Relaxed structures from a DFT study of an adlayer of Cp on Si-terminated NbSi2(10-12)

They can include metastable forms and reference structures, such as a clean host or a free molecule. Learned potentials proposed many of the starting structures, and made any amorphous part.

A slab (C40H40Nb36Si80), relaxed in rev-vdW-DF2 with the first 60 atoms held:
196
Lattice="14.3393 0 0 -1.4309 14.2677 0 0 0 27.5" pbc="T T F"
Si 10.837 1.617 6
Si 6.56 2.243 6.037
Si -0.275 5.184 6
Si 9.787 5.81 6.037
Si 2.952 8.751 6
Si 13.014 9.377 6.037
Si 6.179 12.318 6
Si 1.902 12.944 6.037
Si 13.782 0.504 6.487
Si 2.67 4.071 6.487
Si 5.897 7.638 6.487
Si 9.124 11.205 6.487
Nb 8.364 0.541 6.881
Si 4.105 1.081 6.863
Nb 11.592 4.108 6.881
Si 7.332 4.648 6.863
Nb 0.479 7.675 6.881
Si 10.559 8.215 6.863
Nb 3.706 11.241 6.881
Si -0.553 11.782 6.863
Nb 0.284 2.986 7.313
Nb 3.511 6.553 7.313
Nb 6.738 10.12 7.313
Nb 9.965 13.687 7.313
Nb 1.702 0.082 7.744
Nb 4.929 3.648 7.744
Nb 8.156 7.215 7.744
Nb 11.384 10.782 7.744
Si 9.119 3.031 7.763
Si 12.346 6.598 7.763
Si 1.234 10.165 7.763
Si 4.461 13.732 7.763
Si 12.238 1.901 8.138
Si 1.126 5.468 8.138
Si 4.353 9.035 8.138
Si 7.58 12.602 8.138
Si 6.803 2.023 8.588
Si 2.526 2.649 8.626
Si 10.03 5.59 8.588
Si 5.753 6.216 8.626
Si 13.257 9.157 8.588
Si 8.981 9.783 8.626
Si 2.145 12.724 8.588
Si 12.208 13.35 8.626
Si 9.748 0.911 9.076
Si 12.975 4.478 9.076
Si 1.863 8.045 9.076
Si 5.09 11.611 9.076
Nb 4.331 0.947 9.47
Si 0.071 1.487 9.451
Nb 7.558 4.514 9.47
Si 3.298 5.054 9.451
Nb 10.785 8.081 9.47
Si 6.525 8.621 9.451
Nb -0.327 11.648 9.47
Si 9.753 12.188 9.451
Nb 10.589 3.393 9.901
Nb -0.523 6.959 9.901
Nb 2.704 10.526 9.901
Nb 5.931 14.093 9.901
Nb 12.008 0.505 10.335
Si 5.088 3.444 10.317
Nb 0.897 4.06 10.347
Si 8.309 7.016 10.314
Nb 4.12 7.643 10.302
Si 11.539 10.575 10.326
Nb 7.344 11.214 10.306
Si 0.414 14.132 10.297
Si 8.214 2.302 10.718
Si 11.434 5.868 10.711
Si 0.321 9.438 10.716
Si 3.559 13.003 10.708
Si 2.776 2.412 11.134
Si 12.872 3.121 11.226
Si 5.962 6 11.224
Si 1.749 6.682 11.208
Si 9.165 9.548 11.22
Si 4.962 10.267 11.2
Si 12.402 13.089 11.212
Si 8.198 13.825 11.205
Si 5.705 1.38 11.704
Si 8.921 4.949 11.711
Si 12.144 8.513 11.71
Si 1.025 12.059 11.713
Nb 0.305 1.355 11.993
Nb 3.534 4.929 11.991
Nb 6.719 8.513 11.984
Nb 9.942 12.057 12.005
Si 10.451 1.85 12.142
Si 13.664 5.421 12.098
Si 2.586 8.989 12.129
Si 5.761 12.593 12.156
Nb 3.332 0.221 12.345
Nb 6.557 3.804 12.385
Nb 9.792 7.353 12.402
Nb 12.985 10.903 12.452
Nb 7.948 0.883 12.936
Nb 11.183 4.433 12.922
Si 4.403 7.214 12.884
Nb 0.074 7.993 12.908
Si 7.593 10.796 12.88
Nb 3.29 11.595 12.926
Si 1.508 3.413 13.023
Si 10.952 14.26 12.965
Si 7.431 6.345 13.225
Si 10.572 9.837 13.24
Si -0.442 13.425 13.196
Si 4.176 2.717 13.328
Si 8.903 3.256 13.415
Si 12.146 6.807 13.387
Si 1.041 10.362 13.409
Si 12.63 2.233 13.55
Si 1.448 5.713 13.481
Si 4.194 14.019 13.475
Si 4.784 9.428 13.559
Si 7.993 12.994 13.559
H 9.471 7.75 14.506
H 6.348 4.506 14.703
H 13.37 4.901 14.809
H 2.185 8.361 14.834
C 9.932 8.758 14.824
C 6.845 5.487 14.928
H 13.109 10.543 14.894
H 10.021 1.382 14.965
H 5.297 12.076 14.974
C 12.615 4.172 15.087
C 1.444 7.619 15.113
C -0.582 12.737 15.099
C 9.293 0.606 15.191
H 7.909 9.719 15.199
C 4.566 11.298 15.18
C 12.843 11.574 15.158
H 5.247 1.818 15.264
C 4.254 2.311 15.29
H 4.98 6.735 15.338
H 0.49 12.55 15.274
H 2.967 0.434 15.382
C 12.97 2.768 15.445
C 1.804 6.205 15.402
H 2.847 5.905 15.548
C 4.963 9.889 15.487
C 8.259 13.462 15.473
H 14.019 2.518 15.643
H 8.886 4.728 15.562
H 11.945 8.022 15.606
C 8.874 9.447 15.616
C 8.018 0.806 15.746
C 11.361 4.456 15.653
H 10.895 5.44 15.684
C 5.979 6.45 15.659
C 0.208 7.874 15.73
C 3.277 11.498 15.701
H 9.307 13.226 15.683
C 3.176 1.421 15.794
H 7.502 1.764 15.805
C 8.051 5.382 15.787
C 11.002 8.513 15.833
H -0.275 8.848 15.797
H 5.998 9.663 15.765
H 2.766 12.459 15.75
C 11.715 11.944 15.857
C -1.252 13.775 15.875
H 0.575 0.508 16.021
H 10.844 11.32 16.04
C 4.194 3.488 16.188
H 4.869 4.339 16.154
C 0.775 5.733 16.313
C 3.878 9.374 16.32
C 7.196 12.94 16.324
C 11.869 13.293 16.298
C 11.908 2.343 16.352
C 10.952 3.321 16.437
C 2.882 10.31 16.412
C -0.177 6.71 16.476
C 6.204 13.881 16.451
H 0.743 4.726 16.725
H 3.849 8.367 16.736
H 7.174 11.925 16.719
H 11.846 1.364 16.817
C 2.54 2.036 16.833
C 7.937 6.252 16.832
C 6.654 6.912 16.752
C 9.297 9.599 16.903
H 1.923 10.175 16.911
H 11.142 13.832 16.901
H 10.014 3.246 16.986
H 13.239 6.607 17.046
C 10.616 9.016 17.039
H 5.255 13.745 16.969
C 3.176 3.316 17.078
H 1.714 1.633 17.419
H 6.292 7.663 17.455
H 8.693 6.435 17.596
H 8.734 10.071 17.71
H 2.894 4.015 17.866
H 11.209 9.007 17.953

A slab (C40H40Nb36Si80), relaxed in rev-vdW-DF2 with the first 60 atoms held:
196
Lattice="14.3393 0 0 -1.4309 14.2677 0 0 0 27.5" pbc="T T F"
Si 10.837 1.617 6
Si 6.56 2.243 6.037
Si -0.275 5.184 6
Si 9.787 5.81 6.037
Si 2.952 8.751 6
Si 13.014 9.377 6.037
Si 6.179 12.318 6
Si 1.902 12.944 6.037
Si 13.782 0.504 6.487
Si 2.67 4.071 6.487
Si 5.897 7.638 6.487
Si 9.124 11.205 6.487
Nb 8.364 0.541 6.881
Si 4.105 1.081 6.863
Nb 11.592 4.108 6.881
Si 7.332 4.648 6.863
Nb 0.479 7.675 6.881
Si 10.559 8.215 6.863
Nb 3.706 11.241 6.881
Si -0.553 11.782 6.863
Nb 0.284 2.986 7.313
Nb 3.511 6.553 7.313
Nb 6.738 10.12 7.313
Nb 9.965 13.687 7.313
Nb 1.702 0.082 7.744
Nb 4.929 3.648 7.744
Nb 8.156 7.215 7.744
Nb 11.384 10.782 7.744
Si 9.119 3.031 7.763
Si 12.346 6.598 7.763
Si 1.234 10.165 7.763
Si 4.461 13.732 7.763
Si 12.238 1.901 8.138
Si 1.126 5.468 8.138
Si 4.353 9.035 8.138
Si 7.58 12.602 8.138
Si 6.803 2.023 8.588
Si 2.526 2.649 8.626
Si 10.03 5.59 8.588
Si 5.753 6.216 8.626
Si 13.257 9.157 8.588
Si 8.981 9.783 8.626
Si 2.145 12.724 8.588
Si 12.208 13.35 8.626
Si 9.748 0.911 9.076
Si 12.975 4.478 9.076
Si 1.863 8.045 9.076
Si 5.09 11.611 9.076
Nb 4.331 0.947 9.47
Si 0.071 1.487 9.451
Nb 7.558 4.514 9.47
Si 3.298 5.054 9.451
Nb 10.785 8.081 9.47
Si 6.525 8.621 9.451
Nb -0.327 11.648 9.47
Si 9.753 12.188 9.451
Nb 10.589 3.393 9.901
Nb -0.523 6.959 9.901
Nb 2.704 10.526 9.901
Nb 5.931 14.093 9.901
Nb 12.002 0.506 10.344
Si 5.073 3.431 10.31
Nb 0.888 4.081 10.327
Si 8.301 7 10.299
Si 11.53 10.568 10.299
Si 0.414 14.139 10.301
Nb 4.121 7.642 10.357
Nb 7.344 11.208 10.364
Si 8.204 2.3 10.717
Si 11.437 5.869 10.71
Si 0.32 9.436 10.716
Si 3.543 12.999 10.715
Si 5.972 5.964 11.133
Si 9.217 9.543 11.111
Si 2.73 2.416 11.195
Si 12.86 3.128 11.23
Si 1.757 6.714 11.239
Si 12.433 13.111 11.152
Si 8.215 13.838 11.249
Si 4.99 10.292 11.265
Si 5.688 1.349 11.704
Si 8.906 4.934 11.71
Si 12.144 8.499 11.699
Si 1.016 12.063 11.714
Nb 0.295 1.354 11.995
Nb 3.521 4.928 11.993
Nb 6.762 8.491 11.994
Nb 9.997 12.045 11.992
Si 10.405 1.901 12.13
Si 13.643 5.453 12.135
Si 2.501 9.049 12.133
Si 5.702 12.637 12.141
Nb 3.315 0.203 12.347
Nb 9.765 7.357 12.35
Nb 6.53 3.78 12.37
Nb 12.987 10.913 12.351
Nb 7.926 0.903 12.933
Si 1.28 3.574 12.918
Nb 11.161 4.464 12.922
Nb 0.045 8.021 12.936
Nb 3.257 11.614 12.941
Si 4.703 7.004 13.023
Si 8.015 10.51 13.049
Si 11.097 14.183 12.984
Si 7.376 6.261 13.244
Si 4.114 2.681 13.296
Si 10.629 9.792 13.322
Si -0.507 13.393 13.298
Si 12.071 6.873 13.448
Si 12.567 2.206 13.516
Si 8.854 3.301 13.457
Si 1.509 5.818 13.537
Si 4.649 9.304 13.485
Si 0.938 10.449 13.48
Si 7.872 12.835 13.453
Si 4.146 14.061 13.525
H 10.086 1.342 14.813
H 5.395 12.044 14.85
H 13.261 4.919 14.885
H 2.152 8.489 14.865
C 9.349 0.59 15.079
C 12.504 4.176 15.122
C 1.443 7.71 15.131
C 4.658 11.292 15.118
H 8.565 5.614 15.195
C 7.485 5.86 15.188
C 3.893 2.737 15.287
C 10.864 9.75 15.313
C -0.506 13.335 15.299
C 8.294 13.448 15.337
C 12.859 2.761 15.438
H 6.663 3.742 15.399
H 4.3 3.755 15.43
C 1.876 6.317 15.445
C 5.025 9.875 15.375
H 11.767 10.389 15.38
H 1.692 3.251 15.541
H 6.077 9.605 15.525
H 9.358 13.22 15.465
H 0.242 14.138 15.454
H 13.389 0.307 15.642
H 2.939 6.098 15.609
C 8.127 0.827 15.721
H 13.904 2.507 15.652
C 11.242 4.431 15.686
C 6.621 4.78 15.729
H 10.758 5.406 15.73
C 0.184 7.909 15.726
C 3.42 11.529 15.733
H 7.664 1.805 15.823
C 2.519 2.61 15.831
H 11.845 7.761 15.829
H -0.351 8.857 15.769
H 9.314 11.342 15.75
H 2.926 12.498 15.804
H 5.718 1.524 15.9
H 7.593 8.018 15.851
H 0.818 11.577 15.86
C 12.514 13.675 15.883
C 4.656 1.7 16.026
C 7.125 7.047 15.986
C 11.029 8.453 16.015
C 9.695 10.358 15.986
C -0.138 12.074 15.986
C 11.797 2.304 16.332
C 3.995 9.378 16.278
C 7.287 12.952 16.271
C 10.833 3.273 16.434
C 0.861 5.81 16.358
C -0.144 6.735 16.488
C 3.038 10.345 16.455
C 6.324 13.914 16.452
C 5.831 5.299 16.716
H 3.953 8.36 16.658
H 7.259 11.938 16.669
H 11.748 1.31 16.775
C 2.49 1.616 16.766
H 0.881 4.822 16.816
C -1.142 11.711 16.839
C 12.146 12.706 16.771
C 3.817 1.041 16.877
C 6.146 6.705 16.875
C 9.223 9.506 16.942
H 9.887 3.181 16.968
C 10.054 8.318 16.96
H 2.117 10.225 17.025
H 5.406 13.797 17.027
H 13.281 6.598 17.066
H 1.622 1.304 17.348
H 5.097 4.751 17.308
H 11.221 12.675 17.348
H 4.09 0.224 17.547
H 13.185 10.831 17.484
H 5.691 7.366 17.611
H 9.914 7.467 17.627
H 8.369 9.683 17.598

A slab (C40H40Nb36Si80), relaxed in rev-vdW-DF2 with the first 60 atoms held:
196
Lattice="14.3393 0 0 -1.4309 14.2677 0 0 0 27.5" pbc="T T F"
Si 10.837 1.617 6
Si 6.56 2.243 6.037
Si -0.275 5.184 6
Si 9.787 5.81 6.037
Si 2.952 8.751 6
Si 13.014 9.377 6.037
Si 6.179 12.318 6
Si 1.902 12.944 6.037
Si 13.782 0.504 6.487
Si 2.67 4.071 6.487
Si 5.897 7.638 6.487
Si 9.124 11.205 6.487
Nb 8.364 0.541 6.881
Si 4.105 1.081 6.863
Nb 11.592 4.108 6.881
Si 7.332 4.648 6.863
Nb 0.479 7.675 6.881
Si 10.559 8.215 6.863
Nb 3.706 11.241 6.881
Si -0.553 11.782 6.863
Nb 0.284 2.986 7.313
Nb 3.511 6.553 7.313
Nb 6.738 10.12 7.313
Nb 9.965 13.687 7.313
Nb 1.702 0.082 7.744
Nb 4.929 3.648 7.744
Nb 8.156 7.215 7.744
Nb 11.384 10.782 7.744
Si 9.119 3.031 7.763
Si 12.346 6.598 7.763
Si 1.234 10.165 7.763
Si 4.461 13.732 7.763
Si 12.238 1.901 8.138
Si 1.126 5.468 8.138
Si 4.353 9.035 8.138
Si 7.58 12.602 8.138
Si 6.803 2.023 8.588
Si 2.526 2.649 8.626
Si 10.03 5.59 8.588
Si 5.753 6.216 8.626
Si 13.257 9.157 8.588
Si 8.981 9.783 8.626
Si 2.145 12.724 8.588
Si 12.208 13.35 8.626
Si 9.748 0.911 9.076
Si 12.975 4.478 9.076
Si 1.863 8.045 9.076
Si 5.09 11.611 9.076
Nb 4.331 0.947 9.47
Si 0.071 1.487 9.451
Nb 7.558 4.514 9.47
Si 3.298 5.054 9.451
Nb 10.785 8.081 9.47
Si 6.525 8.621 9.451
Nb -0.327 11.648 9.47
Si 9.753 12.188 9.451
Nb 10.589 3.393 9.901
Nb -0.523 6.959 9.901
Nb 2.704 10.526 9.901
Nb 5.931 14.093 9.901
Nb 12.008 0.504 10.335
Si 5.089 3.443 10.317
Nb 0.897 4.059 10.347
Si 8.309 7.015 10.314
Nb 4.12 7.643 10.302
Si 11.539 10.574 10.326
Nb 7.344 11.214 10.305
Si 0.415 14.131 10.298
Si 8.214 2.302 10.718
Si 11.434 5.868 10.711
Si 0.321 9.438 10.717
Si 3.559 13.003 10.708
Si 2.775 2.41 11.133
Si 12.872 3.12 11.225
Si 5.962 5.999 11.224
Si 1.749 6.681 11.208
Si 9.165 9.547 11.22
Si 4.962 10.266 11.2
Si 12.402 13.088 11.213
Si 8.198 13.824 11.205
Si 5.704 1.379 11.704
Si 8.921 4.948 11.71
Si 12.143 8.511 11.711
Si 1.025 12.058 11.713
Nb 0.305 1.354 11.992
Nb 3.534 4.928 11.991
Nb 6.718 8.512 11.984
Nb 9.942 12.056 12.005
Si 10.452 1.849 12.141
Si 13.663 5.42 12.098
Si 2.586 8.988 12.129
Si 5.761 12.591 12.156
Nb 3.331 0.22 12.346
Nb 6.556 3.804 12.386
Nb 9.791 7.351 12.403
Nb 12.985 10.901 12.453
Nb 7.948 0.881 12.935
Nb 11.182 4.431 12.921
Si 4.401 7.213 12.883
Nb 0.073 7.991 12.908
Si 7.594 10.793 12.88
Nb 3.291 11.593 12.926
Si 1.509 3.411 13.023
Si 10.951 14.26 12.965
Si 7.43 6.342 13.225
Si 10.572 9.835 13.241
Si -0.444 13.423 13.196
Si 4.173 2.715 13.325
Si 8.904 3.253 13.413
Si 12.146 6.806 13.386
Si 1.041 10.361 13.41
Si 12.634 2.233 13.549
Si 1.448 5.711 13.48
Si 4.196 14.016 13.473
Si 4.784 9.426 13.559
Si 7.991 12.991 13.558
H 9.467 7.745 14.502
H 6.334 4.494 14.694
H 13.361 4.907 14.812
H 2.179 8.362 14.836
C 9.93 8.753 14.823
C 6.837 5.473 14.922
H 13.117 10.532 14.9
H 10.027 1.373 14.962
H 5.297 12.07 14.975
C 12.611 4.173 15.087
C 1.44 7.616 15.114
C -0.591 12.732 15.096
C 9.296 0.601 15.19
H 7.907 9.714 15.197
C 4.566 11.293 15.181
C 12.843 11.561 15.161
H 5.259 1.836 15.259
C 4.253 2.302 15.285
H 4.977 6.729 15.331
H 0.481 12.552 15.276
H 3.018 0.388 15.378
C 12.977 2.772 15.444
C 1.804 6.204 15.401
H 2.849 5.907 15.545
C 4.964 9.884 15.487
C 8.256 13.455 15.473
H 14.028 2.527 15.64
H 8.871 4.7 15.563
H 11.939 8.008 15.608
C 8.87 9.437 15.616
C 8.022 0.806 15.744
C 11.355 4.447 15.653
H 10.88 5.427 15.685
C 5.973 6.436 15.655
C 0.204 7.867 15.732
C 3.277 11.492 15.701
H 9.303 13.213 15.684
C 3.202 1.381 15.79
H 7.511 1.766 15.802
C 8.039 5.357 15.786
C 10.996 8.499 15.834
H -0.282 8.839 15.801
H 5.998 9.657 15.765
H 2.766 12.453 15.751
C 11.714 11.924 15.861
C -1.269 13.768 15.868
H 0.55 0.504 16.008
H 4.813 4.345 16.15
H 10.849 11.293 16.051
C 4.163 3.475 16.187
C 0.778 5.727 16.312
C 3.878 9.368 16.319
C 7.19 12.938 16.324
C 11.856 13.276 16.296
C 11.919 2.338 16.351
C 10.955 3.308 16.437
C 2.882 10.304 16.411
C 6.202 13.883 16.449
C -0.177 6.701 16.478
H 0.749 4.719 16.724
H 3.849 8.361 16.735
H 7.164 11.923 16.72
H 11.866 1.358 16.815
C 2.556 1.973 16.836
C 7.926 6.223 16.835
C 6.646 6.891 16.752
C 9.286 9.578 16.906
H 1.922 10.168 16.91
H 11.126 13.812 16.897
H 10.017 3.226 16.986
H 13.24 6.595 17.049
C 10.604 8.992 17.042
H 5.252 13.752 16.967
C 3.155 3.27 17.082
H 1.747 1.543 17.427
H 6.285 7.64 17.457
H 8.679 6.399 17.602
H 8.72 10.044 17.713
H 2.858 3.957 17.874
H 11.193 8.974 17.959

A slab (C45H45Nb36Si80), relaxed in rev-vdW-DF2 with the first 60 atoms held:
206
Lattice="14.3393 0 0 -1.4309 14.2677 0 0 0 27.5" pbc="T T F"
Si 10.837 1.617 6
Si 6.56 2.243 6.037
Si -0.275 5.184 6
Si 9.787 5.81 6.037
Si 2.952 8.751 6
Si 13.014 9.377 6.037
Si 6.179 12.318 6
Si 1.902 12.944 6.037
Si 13.782 0.504 6.487
Si 2.67 4.071 6.487
Si 5.897 7.638 6.487
Si 9.124 11.205 6.487
Nb 8.364 0.541 6.881
Si 4.105 1.081 6.863
Nb 11.592 4.108 6.881
Si 7.332 4.648 6.863
Nb 0.479 7.675 6.881
Si 10.559 8.215 6.863
Nb 3.706 11.241 6.881
Si -0.553 11.782 6.863
Nb 0.284 2.986 7.313
Nb 3.511 6.553 7.313
Nb 6.738 10.12 7.313
Nb 9.965 13.687 7.313
Nb 1.702 0.082 7.744
Nb 4.929 3.648 7.744
Nb 8.156 7.215 7.744
Nb 11.384 10.782 7.744
Si 9.119 3.031 7.763
Si 12.346 6.598 7.763
Si 1.234 10.165 7.763
Si 4.461 13.732 7.763
Si 12.238 1.901 8.138
Si 1.126 5.468 8.138
Si 4.353 9.035 8.138
Si 7.58 12.602 8.138
Si 6.803 2.023 8.588
Si 2.526 2.649 8.626
Si 10.03 5.59 8.588
Si 5.753 6.216 8.626
Si 13.257 9.157 8.588
Si 8.981 9.783 8.626
Si 2.145 12.724 8.588
Si 12.208 13.35 8.626
Si 9.748 0.911 9.076
Si 12.975 4.478 9.076
Si 1.863 8.045 9.076
Si 5.09 11.611 9.076
Nb 4.331 0.947 9.47
Si 0.071 1.487 9.451
Nb 7.558 4.514 9.47
Si 3.298 5.054 9.451
Nb 10.785 8.081 9.47
Si 6.525 8.621 9.451
Nb -0.327 11.648 9.47
Si 9.753 12.188 9.451
Nb 10.589 3.393 9.901
Nb -0.523 6.959 9.901
Nb 2.704 10.526 9.901
Nb 5.931 14.093 9.901
Nb 11.996 0.504 10.292
Nb 0.885 4.071 10.307
Si 8.323 7.021 10.336
Nb 4.131 7.635 10.299
Si 11.528 10.568 10.298
Nb 7.349 11.199 10.313
Si 0.454 14.167 10.333
Si 5.099 3.419 10.355
Si 8.228 2.308 10.718
Si 11.447 5.891 10.682
Si 0.33 9.391 10.709
Si 3.562 13.003 10.719
Si 2.688 2.388 11.179
Si 12.838 3.098 11.164
Si 1.729 6.66 11.208
Si 4.946 10.189 11.152
Si 12.368 13.136 11.182
Si 8.187 13.766 11.177
Si 5.924 5.991 11.309
Si 9.153 9.562 11.321
Si 8.909 4.898 11.732
Si 12.185 8.467 11.722
Si 1.085 12.084 11.671
Si 5.733 1.325 11.774
Nb 0.277 1.379 11.987
Nb 3.49 4.94 12.013
Nb 6.747 8.53 11.997
Nb 9.988 12.076 12.002
Si 2.524 9.016 12.11
Si 10.51 1.826 12.216
Si 13.7 5.405 12.157
Si 5.751 12.556 12.165
Nb 13.029 10.938 12.328
Nb 9.836 7.324 12.431
Nb 3.338 0.195 12.501
Nb 6.57 3.776 12.5
Nb 8.02 0.837 12.81
Nb 11.183 4.441 12.831
Nb 3.317 11.488 12.791
Si 12.298 0.135 12.887
Si 1.117 3.714 12.921
Si 4.311 7.505 12.914
Si 7.531 10.989 12.945
Nb 0.103 7.994 12.95
Si 4.071 2.667 13.106
Si -0.502 13.403 13.145
Si 7.468 6.33 13.225
Si 10.755 9.863 13.171
Si 8.956 3.183 13.505
Si 12.189 6.797 13.494
Si 0.947 10.386 13.455
Si 12.765 2.405 13.577
Si 4.273 13.779 13.629
Si 1.621 5.87 13.76
Si 5.219 9.841 13.766
Si 8.246 13.243 13.769
H 4.893 5.208 14.21
C 5.867 5.042 14.666
H 2.234 8.272 14.715
H 8.63 7.879 14.948
C 11.759 4.196 14.999
H 1.859 12.974 15.022
C 1.076 13.72 15.01
C 10.288 3.869 15.133
C 6.722 6.162 15.115
C 10.257 9.439 15.065
C -0.374 13.411 15.133
C 9.656 8.104 15.223
C 1.529 8.974 15.158
H 9.587 10.304 15.187
H 2.921 10.74 15.154
C 2.689 0.804 15.336
H 5.751 2.929 15.309
H 6.278 7.151 15.262
C 1.858 10.426 15.259
H 11.013 12.456 15.343
H 5.772 13.003 15.303
H 10.646 0.169 15.442
C 12.526 2.945 15.427
C 6.251 3.892 15.357
H 3.649 1.273 15.531
H 7.493 1.4 15.473
H 9.646 4.686 15.477
H 12.074 5.123 15.496
H -0.702 12.448 15.53
C 4.933 13.691 15.519
C 0.454 0.385 15.592
C 8.951 13.376 15.618
C 1.413 1.369 15.655
C 1.877 5.774 15.733
H 13.731 0.494 15.797
C 5.441 9.872 15.758
H 1.251 2.412 15.908
H 13.484 3.126 15.929
C 11.448 9.429 15.902
H 5.075 10.899 15.938
C 6.755 0.771 15.982
C 10.274 2.623 15.958
H 2.111 6.827 15.968
H 12.138 10.265 15.995
H 7.646 10.383 15.962
C 10.146 12.583 15.993
C 11.523 2.133 16.143
H 4.002 5.043 16.113
C 10.476 7.371 16.068
C 0.537 8.699 16.114
C 7.532 5.601 16.179
H -0.358 5.7 16.223
C 7.269 4.254 16.297
C 2.946 4.937 16.338
H 0.101 7.726 16.304
C 6.826 9.745 16.279
H 9.368 2.169 16.357
C 0.642 5.323 16.437
H 10.316 6.347 16.398
C 1.074 10.903 16.385
C 11.577 8.187 16.479
H 3.602 8.699 16.474
C 4.673 8.87 16.554
H 3.542 12.226 16.588
C 3.992 13.215 16.555
H 11.762 1.239 16.721
H 8.217 6.178 16.795
C 0.264 9.882 16.846
H 1.127 11.905 16.802
C 8.054 13.255 16.795
H 7.102 13.765 16.908
H 7.747 3.576 17.002
C 6.047 1.081 17.111
H 12.373 7.86 17.145
C 9.954 12.054 17.237
C 2.403 4.131 17.291
C 0.97 4.363 17.345
C 6.856 8.794 17.253
C 5.521 8.247 17.419
C 3.809 14.205 17.477
H 6.081 2.018 17.665
H -0.455 9.969 17.659
C 8.661 12.473 17.734
H 7.736 8.497 17.825
H 10.646 11.406 17.774
H 2.948 3.43 17.923
H 0.276 3.842 18.006
H 5.249 7.456 18.119
H 3.161 14.154 18.352
H 8.244 12.203 18.704
